Relaxed surfaces of Zr4CoCu (I422)

Miller indices refer to the conventional cell with roughly a = 6.5 Å, c = 5.4 Å. A slab's termination, or an adsorbate's site, needn't be the most stable one. Unless it was free, the lattice is the bulk crystal's, which may come from another functional.

A (101) slab (6 Co, 6 Cu and 24 Zr atoms), relaxed in r2SCAN with the first 12 atoms held:
36
Lattice="5.3151 0 0 -2.6431 10.2443 0 0 0 25.9652" pbc="T T F"
Zr 3.979 2.365 11.607
Zr 2.658 7.487 11.607
Co 1.322 3.061 11.956
Co 0 8.184 11.956
Zr 1.297 0.324 12.308
Zr -0.024 5.446 12.308
Zr 2.667 4.769 13.657
Zr 1.346 9.891 13.657
Cu 2.643 2.031 14.009
Cu 1.322 7.153 14.009
Zr -0.014 2.727 14.359
Zr -1.336 7.849 14.359
Zr 1.183 4.576 7.531
Zr -0.139 9.698 7.531
Co 5.21 0.005 7.966
Co 3.888 5.127 7.966
Zr 3.937 2.466 8.16
Zr 2.616 7.588 8.16
Zr 1.352 1.752 9.556
Zr 0.031 6.874 9.556
Cu 0.004 4.087 9.882
Cu -1.317 9.209 9.882
Zr 2.643 4.795 10.189
Zr 1.321 9.917 10.189
Zr 1.253 0.287 15.728
Zr -0.069 5.409 15.728
Co 3.86 1.031 16.197
Co 2.539 6.153 16.197
Zr 2.551 3.41 16.405
Zr 1.229 8.532 16.405
Zr -0.031 2.643 17.588
Zr -1.353 7.766 17.588
Cu -1.307 5.073 18.133
Cu -2.629 10.195 18.133
Zr 2.735 0.685 18.317
Zr 1.414 5.808 18.317

A (211) slab (10 Co, 10 Cu and 40 Zr atoms), relaxed in r2SCAN with the first 20 atoms held:
60
Lattice="9.1892 0 0 -4.5863 9.534 0 0 0 26.4849" pbc="T T F"
Zr -0.008 2.908 11.111
Zr -2.301 7.675 11.111
Cu 4.586 3.656 11.328
Cu 2.293 8.423 11.328
Co 6.879 3.285 12.604
Co 4.586 8.052 12.604
Zr 2.285 4.034 12.822
Zr -0.008 8.801 12.822
Zr 1.526 0.722 13.224
Zr -0.767 5.489 13.224
Zr 7.63 0.711 13.261
Zr 5.337 5.478 13.261
Zr 4.578 2.167 13.663
Zr 2.285 6.934 13.663
Cu -0.017 2.915 13.88
Cu -2.31 7.682 13.88
Co 2.276 2.545 15.157
Co -0.017 7.312 15.157
Zr 6.871 3.293 15.374
Zr 4.578 8.06 15.374
Co 0.031 0.034 7.701
Co -2.262 4.801 7.701
Zr 4.679 0.741 7.997
Zr 2.386 5.508 7.997
Zr 7.674 2.101 8.194
Zr 1.61 2.21 8.203
Zr 5.381 6.868 8.194
Zr -0.683 6.977 8.203
Zr 4.628 3.603 8.634
Zr 2.334 8.37 8.634
Cu 0.03 4.351 8.662
Cu -2.263 9.118 8.662
Co 2.282 3.949 9.953
Co -0.012 8.716 9.953
Zr 0.022 0.025 10.218
Zr -2.271 4.792 10.218
Zr 3.075 1.389 10.723
Zr 6.177 1.502 10.654
Zr 0.782 6.156 10.723
Zr 3.884 6.269 10.654
Zr 6.109 0.007 15.767
Zr 3.816 4.774 15.767
Zr 0.698 4.725 15.878
Zr -1.595 9.492 15.878
Zr -0.065 1.409 16.271
Zr -2.358 6.176 16.271
Cu 4.555 2.188 16.428
Cu 2.262 6.955 16.428
Co 6.68 1.858 17.822
Zr 2.25 2.602 17.751
Co 4.386 6.625 17.822
Zr -0.044 7.369 17.751
Zr -0.849 3.952 18.217
Zr -3.142 8.719 18.217
Zr 5.295 3.989 18.293
Zr 3.002 8.756 18.293
Zr 4.766 0.64 18.619
Zr 2.473 5.407 18.619
Cu -0.182 1.443 18.961
Cu -2.475 6.21 18.961

A (110) slab (4 Co, 4 Cu and 16 Zr atoms, net moment 0.3 μB), relaxed in r2SCAN with the first 12 atoms held:
24
Lattice="5.3006 0 0 -2.6503 4.6072 0 0 0 31.8022" pbc="T T F"
Zr 1.325 0.79 12.078
Zr 1.325 3.817 12.078
Zr -1.325 2.304 13.588
Cu 0 0 14.367
Co 2.65 0 14.367
Zr 1.325 2.304 15.146
Zr 3.975 0.79 16.656
Zr -1.325 3.817 16.656
Zr 1.325 2.304 18.166
Co 0 0 18.945
Cu 2.65 0 18.945
Zr -1.325 2.304 19.724
Zr 4.053 0.896 7.704
Zr -1.403 3.711 7.704
Zr 1.325 2.304 8.911
Co 0 0 9.72
Cu 2.65 0 9.791
Zr -1.325 2.304 10.588
Zr 1.328 0.8 21.272
Zr 1.322 3.807 21.272
Zr -1.325 2.304 22.682
Co 2.65 0 23.494
Cu 0 0 23.637
Zr 1.325 2.304 24.114

A (100) slab (8 Co, 8 Cu and 32 Zr atoms), relaxed in r2SCAN:
48
Lattice="5.3006 0 0 0 12.9899 0 0 0 27.9897" pbc="T T F"
Cu 0 3.203 7.518
Co 2.653 3.207 7.68
Zr 1.342 1.003 8.647
Zr 3.961 5.405 8.649
Zr 1.248 7.589 8.713
Zr 4.056 11.811 8.71
Zr 3.969 2.189 9.661
Zr 1.333 4.201 9.671
Zr 3.954 8.631 9.792
Zr 1.346 10.755 9.798
Co 5.286 6.442 10.555
Co 0.016 12.936 10.558
Cu 2.621 6.429 10.701
Cu 2.68 12.949 10.701
Zr 1.346 2.13 11.842
Zr 3.959 4.256 11.84
Zr 1.339 8.649 11.828
Zr 3.959 10.723 11.83
Zr 3.987 0.973 12.909
Zr 1.316 5.404 12.913
Zr 3.965 7.477 12.931
Zr 1.335 11.889 12.929
Co 2.647 3.185 13.943
Cu 5.299 3.186 13.981
Co 2.648 9.681 14.043
Cu 5.299 9.68 14.006
Zr 1.335 0.978 15.056
Zr 3.965 5.389 15.058
Zr 1.316 7.462 15.077
Zr 3.987 11.894 15.076
Zr 3.958 8.61 16.148
Zr 1.346 10.736 16.143
Zr 3.959 2.143 16.157
Zr 1.339 4.217 16.16
Cu 2.621 6.437 17.288
Cu 2.68 12.907 17.284
Co 5.286 6.425 17.434
Co 0.016 12.92 17.427
Zr 1.346 2.111 18.189
Zr 3.954 4.234 18.195
Zr 1.333 8.666 18.316
Zr 3.969 10.677 18.325
Zr 4.056 1.055 19.276
Zr 1.248 5.277 19.275
Zr 3.962 7.462 19.339
Zr 1.341 11.864 19.338
Co 2.654 9.66 20.306
Cu 0 9.665 20.469

A (312) slab (8 Co, 8 Cu and 32 Zr atoms, net moment 0.4 μB), relaxed in r2SCAN with the first 20 atoms held:
48
Lattice="5.3151 0 0 0.0289 12.9721 0 0 0 27.4542" pbc="T T F"
Cu 5.315 3.231 11.295
Co 2.672 9.717 11.295
Zr 2.658 3.781 11.847
Zr 0.024 5.94 11.827
Zr 3.979 1.054 12.365
Zr 1.326 11.868 12.384
Co 1.322 1.604 12.916
Cu 3.994 8.09 12.916
Zr 4.018 10.799 13.449
Zr 1.336 8.64 13.468
Zr 5.291 3.754 14.005
Zr 2.658 5.913 13.986
Co 5.315 6.463 14.538
Cu 2.672 12.949 14.538
Zr 5.301 0.526 15.09
Zr 2.667 2.685 15.07
Zr 3.969 8.613 15.627
Zr 1.336 10.772 15.608
Cu 1.322 4.835 16.159
Co 3.994 11.321 16.159
Zr 5.166 10.598 7.674
Zr 2.51 12.63 7.663
Cu 2.67 6.366 8.111
Co 5.265 12.944 8.231
Zr 5.248 6.93 8.722
Zr 2.714 9.269 8.77
Zr 3.965 2.197 9.077
Zr 1.335 4.243 9.162
Co 4.099 4.73 9.573
Cu 1.355 11.365 9.708
Zr 3.992 11.942 10.243
Zr 1.379 1.124 10.282
Zr 2.628 6.946 10.721
Zr 5.316 9.119 10.665
Zr 4.013 5.439 16.716
Zr 1.37 7.583 16.728
Zr 2.578 0.511 17.225
Zr 5.259 2.623 17.212
Co 2.574 3.193 17.871
Cu 5.303 9.727 17.886
Zr 5.338 12.419 18.113
Zr 2.701 10.328 18.259
Zr 1.284 5.349 18.809
Zr 3.928 7.494 18.798
Co 1.398 8.112 19.185
Cu 4.024 1.547 19.385
Zr 3.971 4.267 19.627
Zr 1.429 2.14 19.757

A (310) slab (6 Co, 6 Cu and 24 Zr atoms), relaxed in r2SCAN:
36
Lattice="5.3006 0 0 -2.6503 10.2499 0 0 0 25.9891" pbc="T T F"
Cu 2.723 0.047 7.737
Zr 3.914 4.405 7.687
Zr -1.446 8.053 7.674
Co 5.204 0.006 7.92
Zr 1.351 2.394 8.26
Zr 1.337 5.878 8.329
Zr 4.02 1.593 9.596
Zr 1.285 8.503 9.596
Co 2.657 4.035 9.748
Cu 0.013 4.074 9.883
Zr -1.302 6.562 10.132
Zr -1.336 9.917 10.211
Zr 1.35 2.327 11.583
Zr 1.33 5.792 11.656
Cu 2.682 8.163 11.989
Co 0.032 8.17 12.052
Zr 3.989 0.314 12.306
Zr 3.992 3.778 12.285
Zr -1.308 6.419 13.704
Zr -1.312 9.884 13.683
Co 0.032 2.028 13.937
Cu 2.682 2.034 14
Zr 1.331 4.406 14.332
Zr 1.35 7.87 14.405
Zr 3.965 0.281 15.778
Zr 3.999 3.636 15.856
Cu 0.014 6.124 16.106
Co 2.657 6.163 16.24
Zr 1.287 1.695 16.393
Zr -1.281 8.605 16.393
Zr 1.337 4.319 17.66
Zr 1.351 7.804 17.729
Co -0.094 10.192 18.069
Zr 3.857 2.145 18.315
Zr -1.386 5.792 18.301
Cu -2.578 10.15 18.252

A (332) slab (8 Co, 8 Cu and 32 Zr atoms), relaxed in r2SCAN:
48
Lattice="9.1892 0 0 0 9.1561 0 0 0 24.3404" pbc="T T F"
Cu 2.465 9.123 7.514
Zr 3.89 6.876 7.575
Co 2.332 4.713 7.665
Zr 0.774 6.776 7.651
Zr 6.743 8.333 7.664
Zr 6.886 5.499 7.779
Cu 4.623 4.503 8.732
Co 4.759 0.087 8.781
Zr 3.059 2.243 8.84
Zr 6.176 2.276 8.866
Zr 0.028 3.825 8.91
Zr 0.061 0.719 8.964
Co 6.909 4.483 10.08
Zr 2.344 5.37 10.106
Zr 8.477 6.916 10.119
Zr 2.338 8.378 10.103
Cu 6.907 0.024 10.209
Zr 5.363 6.881 10.186
Zr 1.571 2.279 11.428
Co 9.173 0.034 11.508
Zr 4.586 0.757 11.523
Zr 4.589 3.777 11.459
Cu 0.022 4.573 11.513
Zr 7.645 2.268 11.581
Co 2.31 4.613 12.832
Zr 6.897 5.335 12.818
Zr 3.839 6.846 12.759
Cu 2.272 9.151 12.827
Zr 0.722 6.857 12.913
Zr 6.894 8.355 12.882
Cu 4.576 4.602 14.131
Zr 9.139 0.792 14.234
Zr 3.006 2.339 14.221
Zr 6.12 2.303 14.154
Zr 9.145 3.8 14.237
Co 4.574 9.06 14.261
Zr 2.233 5.297 15.376
Zr 2.266 8.404 15.431
Zr 8.424 6.821 15.501
Zr 5.308 6.854 15.475
Co 6.724 4.665 15.559
Cu 6.86 9.081 15.608
Zr 4.596 0.92 16.561
Co 9.15 0.136 16.676
Zr 1.52 2.199 16.689
Zr 4.739 3.754 16.676
Zr 7.593 2.298 16.765
Cu 9.019 4.545 16.826

A (001) slab (8 Co, 8 Cu and 32 Zr atoms), relaxed in r2SCAN:
48
Lattice="9.1561 0 0 0 9.2143 0 0 0 25.6012" pbc="T T F"
Cu 0 0 7.459
Co 4.578 0 7.7
Zr 2.312 0.75 8.861
Zr 5.359 2.247 8.898
Zr 8.377 2.158 8.94
Zr 2.493 3.813 8.93
Zr 6.663 5.402 8.93
Zr 3.797 6.968 8.898
Zr 0.779 7.056 8.94
Zr 6.844 8.464 8.861
Cu 0 4.607 10.056
Co 4.578 4.607 10.074
Co 0 0 10.151
Cu 4.578 0 10.24
Zr 0.852 2.356 11.425
Zr 6.886 3.751 11.417
Zr 2.27 5.463 11.417
Zr 8.305 6.859 11.425
Zr 6.867 0.788 11.494
Zr 3.792 2.293 11.484
Zr 5.364 6.921 11.484
Zr 2.289 8.426 11.494
Cu 0 0 12.813
Co 4.578 0 12.823
Co 0 4.607 12.779
Cu 4.578 4.607 12.79
Zr 8.369 2.314 14.118
Zr 2.29 3.819 14.109
Zr 6.867 5.395 14.109
Zr 0.787 6.9 14.118
Zr 2.308 0.856 14.184
Zr 5.429 2.252 14.178
Zr 3.727 6.962 14.178
Zr 6.848 8.358 14.184
Cu 0 4.607 15.362
Co 0 0 15.528
Cu 4.578 0 15.545
Co 4.578 4.607 15.457
Zr 7.071 0.793 16.672
Zr 0.781 2.36 16.704
Zr 3.798 2.445 16.662
Zr 6.891 3.855 16.74
Zr 2.265 5.359 16.74
Zr 5.359 6.769 16.662
Zr 8.375 6.855 16.704
Zr 2.085 8.421 16.672
Co 0 4.607 17.902
Cu 4.578 4.607 18.139

A (112) slab (6 Co, 6 Cu and 24 Zr atoms), relaxed in r2SCAN:
36
Lattice="5.3151 0 0 0 9.1561 0 0 0 27.9955" pbc="T T F"
Zr 0.087 6.62 7.671
Cu 1.261 9.034 8.235
Zr 3.877 3.922 8.258
Zr 3.814 0.736 8.406
Co 1.286 4.673 8.415
Zr 2.774 6.868 9.125
Zr 1.254 2.313 9.657
Co 2.716 0.027 10.502
Zr 0.05 8.391 10.52
Cu 2.66 4.562 10.601
Zr 0.004 5.337 10.571
Zr 4.016 2.307 11.207
Zr 2.65 6.839 12.171
Cu 3.991 0.02 12.808
Zr 1.335 0.817 12.797
Zr 1.307 3.798 12.858
Co 3.952 4.64 12.924
Zr 0.03 6.921 13.668
Zr 3.906 2.343 14.328
Co 5.299 0.062 15.073
Zr 2.629 8.376 15.138
Cu 5.26 4.598 15.188
Zr 2.6 5.394 15.199
Zr 1.286 2.261 15.826
Zr 5.234 6.885 16.79
Zr 3.932 0.759 17.426
Cu 1.275 9.14 17.395
Zr 3.886 3.812 17.475
Co 1.22 4.608 17.494
Zr 2.682 6.891 18.341
Zr 1.162 2.291 18.871
Co 2.65 0.094 19.581
Zr 0.121 5.314 19.591
Zr 0.059 8.501 19.739
Cu 2.674 4.457 19.761
Zr 3.851 2.044 20.325

A (321) slab (14 Co, 14 Cu and 56 Zr atoms), relaxed in r2SCAN with the first 30 atoms held:
84
Lattice="10.5797 0 0 -3.9406 12.3592 0 0 0 26.8248" pbc="T T F"
Zr -1.296 5.817 11.484
Zr 3.994 5.817 11.484
Co 0 0 11.63
Co 5.29 0 11.63
Zr 3.973 2.423 11.751
Zr 9.263 2.423 11.751
Zr -1.296 12.064 12.363
Zr 3.994 12.064 12.363
Cu 1.328 2.128 12.485
Cu 6.618 2.128 12.485
Zr -1.317 8.67 12.63
Zr 3.973 8.67 12.63
Zr 1.36 10.074 13.194
Zr 6.649 10.074 13.194
Co 2.656 4.257 13.34
Co 7.946 4.257 13.34
Zr 1.339 6.68 13.461
Zr 6.628 6.68 13.461
Zr 0.011 3.962 14.073
Zr 5.301 3.962 14.073
Cu -1.306 6.385 14.195
Cu 3.983 6.385 14.195
Zr -0.01 0.568 14.34
Zr 5.28 0.568 14.34
Zr 2.666 1.972 14.904
Zr 7.956 1.972 14.904
Co 0.021 8.513 15.05
Co 5.311 8.513 15.05
Zr -1.296 10.936 15.171
Zr 3.994 10.936 15.171
Zr -2.617 8.253 7.818
Zr 2.673 8.253 7.818
Zr 0.189 9.47 8.23
Zr 5.479 9.47 8.23
Co 1.317 3.888 8.415
Co 6.607 3.888 8.415
Zr 0.081 6.314 8.359
Zr 5.371 6.314 8.359
Zr 4.095 3.498 8.969
Zr 9.385 3.498 8.969
Cu 2.756 5.903 8.976
Cu 8.046 5.903 8.976
Zr 3.974 0.247 9.443
Zr 9.264 0.247 9.443
Zr 1.349 1.566 9.835
Zr 6.639 1.566 9.835
Co -1.21 8.096 9.825
Co 4.08 8.096 9.825
Zr -2.584 10.556 9.987
Zr 2.706 10.556 9.987
Zr 1.412 7.799 10.687
Zr 6.702 7.799 10.687
Cu 0.05 10.234 10.781
Cu 5.339 10.234 10.781
Zr 1.32 4.425 10.871
Zr 6.61 4.425 10.871
Zr 2.657 8.222 15.841
Zr 7.947 8.222 15.841
Cu 1.345 10.663 15.904
Cu 6.634 10.663 15.904
Zr 2.596 4.788 16.075
Zr 7.886 4.788 16.075
Zr 0.028 6.205 16.668
Zr 5.317 6.205 16.668
Zr -0.06 2.848 16.838
Zr 5.23 2.848 16.838
Co 1.287 0.344 16.893
Co 6.577 0.344 16.893
Zr 3.983 0.125 17.448
Zr 9.273 0.125 17.448
Zr -0.05 9.093 17.576
Zr 5.239 9.093 17.576
Cu 2.569 2.418 17.706
Cu 7.858 2.418 17.706
Zr -2.481 10.662 18.132
Zr 2.809 10.662 18.132
Co -1.383 4.603 18.398
Co 3.906 4.603 18.398
Zr 2.724 6.962 18.48
Zr 8.014 6.962 18.48
Zr 1.318 4.349 19.016
Zr 6.608 4.349 19.016
Cu 0.023 6.698 19.286
Cu 5.313 6.698 19.286

A (111) slab (12 Co, 12 Cu and 48 Zr atoms), relaxed in r2SCAN:
72
Lattice="9.1561 0 0 0 14.0459 0 0 0 25.9772" pbc="T T F"
Zr 2.154 10.497 7.765
Cu 4.518 8.911 7.852
Co 0.124 9.136 7.977
Zr 2.296 7.475 8.148
Zr 3.747 4.716 8.722
Zr 8.498 11.605 8.762
Zr 0.908 4.578 8.88
Zr 5.337 11.496 8.894
Zr 2.156 1.494 9.238
Zr 6.818 8.561 9.218
Cu 9.071 7 9.399
Cu 4.499 13.994 9.439
Co 4.658 6.864 9.464
Co 0.174 13.948 9.716
Zr 6.843 5.482 9.796
Zr 2.342 12.427 9.964
Zr 8.422 2.466 10.329
Zr 5.264 2.497 10.362
Zr 3.804 9.446 10.389
Zr 0.794 9.469 10.394
Zr 6.901 13.514 10.864
Zr 2.284 6.503 10.99
Co 9.039 4.974 11.107
Co 4.624 11.975 11.244
Cu 4.596 5.017 11.251
Cu 0.011 11.958 11.37
Zr 2.316 3.441 11.459
Zr 6.894 10.459 11.505
Zr 3.807 0.498 12.027
Zr 0.768 0.484 12.136
Zr 8.343 7.52 12.088
Zr 5.347 7.52 12.156
Zr 6.852 4.595 12.737
Co 4.635 3.047 12.885
Cu 9.142 3.03 12.941
Zr 2.255 11.578 12.942
Zr 6.833 1.49 13.034
Cu 4.564 10.037 13.035
Co 0.057 10.019 13.091
Zr 2.273 8.473 13.24
Zr 0.769 5.548 13.821
Zr 5.346 12.583 13.841
Zr 3.765 5.548 13.889
Zr 8.385 12.569 13.949
Zr 2.316 2.608 14.471
Zr 6.894 9.626 14.518
Cu 4.589 1.109 14.606
Co 0.046 1.092 14.734
Cu 0.018 8.05 14.726
Co 4.461 8.094 14.87
Zr 6.862 6.564 14.987
Zr 2.323 13.598 15.113
Zr 5.372 3.598 15.583
Zr 8.381 3.621 15.588
Zr 0.686 10.571 15.614
Zr 3.843 10.6 15.647
Zr 6.921 0.64 16.012
Zr 2.265 7.586 16.181
Co 4.751 13.164 16.262
Co 0.081 6.203 16.512
Cu 9.077 13.12 16.537
Cu 4.493 6.067 16.577
Zr 6.736 11.573 16.739
Zr 2.24 4.506 16.758
Zr 0.759 1.572 17.083
Zr 5.486 8.488 17.097
Zr 3.921 1.462 17.215
Zr 8.326 8.35 17.255
Zr 6.874 5.592 17.829
Co 4.703 3.932 18
Cu 9.096 4.157 18.124
Zr 6.731 2.57 18.211

A (301) slab (12 Co, 12 Cu and 48 Zr atoms, net moment 0.5 μB), relaxed in r2SCAN with the first 26 atoms held:
72
Lattice="9.1892 0 0 -4.5695 12.1407 0 0 0 27.0253" pbc="T T F"
Co 4.586 5.16 11.508
Co -2.293 11.23 11.508
Zr 2.285 3.7 11.999
Zr -0.008 5.748 12.02
Zr 4.595 9.77 11.999
Zr 2.301 11.818 12.02
Cu 6.879 4.288 12.511
Cu 0 10.358 12.511
Zr 0.734 0.803 13.026
Zr 3.819 0.829 12.997
Zr 3.043 6.874 13.026
Zr 6.129 6.899 12.997
Co -0.017 3.415 13.513
Co 2.293 9.485 13.513
Zr 6.871 1.955 14.003
Zr 4.578 4.002 14.024
Zr -0.008 8.025 14.003
Zr -2.301 10.073 14.024
Cu 2.276 2.542 14.515
Cu 4.586 8.613 14.515
Zr -1.56 5.128 15.031
Zr 1.526 5.154 15.001
Zr 0.75 11.199 15.031
Zr 3.836 11.224 15.001
Co 4.57 1.67 15.517
Co -2.31 7.74 15.517
Co 2.41 2.546 7.822
Zr 0.011 1.192 8.145
Zr 2.261 7.207 8.191
Zr 6.857 2.975 8.3
Zr -0.003 9.024 8.288
Cu 4.601 1.527 8.443
Cu -2.297 7.609 8.514
Zr 0.71 4.245 8.972
Zr 3.883 4.323 9.115
Zr 2.945 10.387 9.088
Zr -2.946 10.454 9.174
Co 6.974 0.722 9.326
Co 0.088 6.756 9.319
Zr 6.884 5.386 10.039
Zr 0.035 11.437 10.016
Zr 2.319 1.461 10.086
Zr 4.595 7.536 10.092
Cu 2.294 5.984 10.485
Cu 4.606 12.092 10.482
Zr 5.351 2.476 11.009
Zr -0.763 2.583 11.006
Zr -1.549 8.557 11.011
Zr 1.556 8.641 10.994
Zr 2.211 0.166 16.007
Zr -0.036 2.275 16.037
Zr 4.554 6.232 16.026
Zr 2.291 8.341 16.02
Cu 6.834 0.769 16.542
Cu -0.024 6.874 16.537
Zr 6.136 3.444 16.931
Zr -0.76 9.545 16.936
Zr 2.994 3.346 16.985
Zr 5.283 9.428 17.012
Co 2.12 5.983 17.702
Co 4.448 12.042 17.693
Zr 4.533 0.566 17.909
Zr 0.086 4.496 17.924
Zr -2.332 6.714 17.852
Zr 2.286 10.555 18.061
Cu 4.459 5.013 18.512
Cu -2.421 11.084 18.586
Zr 1.413 1.512 18.736
Zr 3.709 7.598 18.726
Zr 7.669 1.648 18.838
Zr 0.782 7.797 18.878
Co -0.108 10.396 19.211

A (103) slab (14 Co, 14 Cu and 56 Zr atoms, net moment 0.5 μB), relaxed in r2SCAN with the first 30 atoms held:
84
Lattice="10.587 0 0 -3.9088 12.3879 0 0 0 26.9343" pbc="T T F"
Zr 9.921 2.079 11.472
Zr 7.966 8.273 11.472
Cu 5.301 1.716 11.617
Cu 3.346 7.91 11.617
Zr -0.626 5.509 11.763
Zr -2.58 11.703 11.763
Zr 2.645 1.982 12.323
Zr 0.691 8.176 12.323
Co 7.306 5.775 12.47
Co 5.351 11.969 12.47
Zr 2.686 5.412 12.615
Zr 0.731 11.606 12.615
Zr 5.298 4.004 13.177
Zr 3.343 10.198 13.177
Cu 0.678 3.641 13.322
Cu -1.276 9.835 13.322
Zr 7.293 1.24 13.468
Zr 5.338 7.434 13.468
Zr 8.61 3.907 14.028
Zr 6.655 10.101 14.028
Co 4.637 1.506 14.175
Co 2.683 7.7 14.175
Zr 0.018 1.143 14.32
Zr -1.937 7.337 14.32
Zr 0.675 5.929 14.882
Zr -1.279 12.123 14.882
Cu 6.642 5.566 15.027
Cu 4.688 11.76 15.027
Zr 2.67 3.165 15.173
Zr 0.715 9.359 15.173
Zr 4.109 6.301 7.789
Cu 0.02 10.213 8.109
Cu 2.082 4.225 8.172
Zr 6.548 4.52 8.214
Zr 4.525 10.449 8.201
Zr 8.581 1.796 8.509
Zr 6.677 7.913 8.483
Zr -2.58 10.427 9.042
Zr -0.595 4.252 9.057
Co 6.097 1.98 9.18
Co 4.048 8.227 9.166
Zr 1.383 1.649 9.27
Zr -0.612 7.805 9.291
Zr 4.05 0.09 9.697
Zr 1.919 6.303 9.838
Cu 5.994 12.172 9.838
Cu 8.002 5.993 9.915
Zr 3.994 3.6 9.974
Zr 1.968 9.693 9.991
Zr 5.327 6.222 10.622
Zr 3.373 12.378 10.615
Co 1.358 3.765 10.744
Co -0.584 10.12 10.729
Zr 7.325 3.485 10.879
Zr 5.419 9.671 10.91
Zr 3.965 5.786 15.746
Zr 2.011 11.96 15.781
Co 0.056 3.394 15.932
Co -1.854 9.69 15.907
Zr 6.025 2.953 16.017
Zr 4.034 9.237 16.009
Zr 6.639 7.917 16.629
Cu 3.952 1.285 16.682
Cu 2.01 7.492 16.669
Zr 8.67 1.594 16.771
Zr 6.754 11.278 16.829
Zr 8.685 5.085 16.88
Zr -0.63 7.824 17.479
Co 3.925 11.488 17.497
Zr 1.337 1.667 17.554
Co 5.952 5.36 17.657
Zr 1.288 5.054 17.761
Zr -0.679 11.24 17.814
Zr 3.938 3.533 18.263
Zr 2.01 9.729 18.283
Cu -0.785 3.347 18.536
Zr 3.953 7.047 18.528
Cu -2.708 9.433 18.479
Zr 5.855 0.738 18.552
Zr 6.97 3.507 18.886
Zr 5.089 9.841 18.894
Co 1.375 7.325 19.134
Co 3.358 1.136 19.16
Zr 7.236 6.741 19.186
